Relaxed structures from a DFT study of a 5-layer stack of MoS2 in AbA BcB CaC AbA CaC stacking; sites lettered from the bottom, anions in capitals

They can include metastable forms, forms that only their symmetry keeps from distorting, and reference structures, such as a clean host or a free molecule. Many lattices were held, and may come from another functional.

A free-standing sheet (5 Mo and 10 S atoms), relaxed in r2SCAN+rVV10:
15
Lattice="2.7463 -1.5856 0 2.7463 1.5856 0 0 0 43" pbc="T T F"
S 0 0 7.514
Mo 1.831 0 9.072
S 0 0 10.631
S 1.831 0 13.732
Mo 3.662 0 15.29
S 1.831 0 16.849
S 3.662 0 19.942
Mo 0 0 21.5
S 3.662 0 23.059
S 0 0 26.151
Mo 1.831 0 27.71
S 0 0 29.268
S 3.662 0 32.369
Mo 0 0 33.928
S 3.662 0 35.486

A free-standing sheet (5 Mo and 10 S atoms), relaxed in rev-vdW-DF2:
15
Lattice="2.7394 -1.5816 0 2.7394 1.5816 0 0 0 43" pbc="T T F"
S 0 0 7.606
Mo 1.826 0 9.177
S 0 0 10.749
S 1.826 0 13.767
Mo 3.653 0 15.338
S 1.826 0 16.911
S 3.653 0 19.928
Mo 0 0 21.499
S 3.653 0 23.072
S 0 0 26.089
Mo 1.826 0 27.661
S 0 0 29.233
S 3.653 0 32.251
Mo 0 0 33.824
S 3.653 0 35.394

A free-standing sheet (5 Mo and 10 S atoms), relaxed in optB86b-vdW:
15
Lattice="2.7376 -1.5805 0 2.7376 1.5805 0 0 0 43" pbc="T T F"
S 0 0 7.569
Mo 1.825 0 9.14
S 0 0 10.713
S 1.825 0 13.749
Mo 3.65 0 15.32
S 1.825 0 16.893
S 3.65 0 19.928
Mo 0 0 21.499
S 3.65 0 23.072
S 0 0 26.107
Mo 1.825 0 27.679
S 0 0 29.251
S 3.65 0 32.287
Mo 0 0 33.86
S 3.65 0 35.431

A free-standing sheet (5 Mo and 10 S atoms), relaxed in LDA:
15
Lattice="2.7023 -1.5602 0 2.7023 1.5602 0 0 0 43" pbc="T T F"
S 0 0 7.923
Mo 1.802 0 9.479
S 0 0 11.038
S 1.802 0 13.927
Mo 3.603 0 15.484
S 1.802 0 17.044
S 3.603 0 19.942
Mo 0 0 21.499
S 3.603 0 23.059
S 0 0 25.956
Mo 1.802 0 27.515
S 0 0 29.073
S 3.603 0 31.962
Mo 0 0 33.521
S 3.603 0 35.078
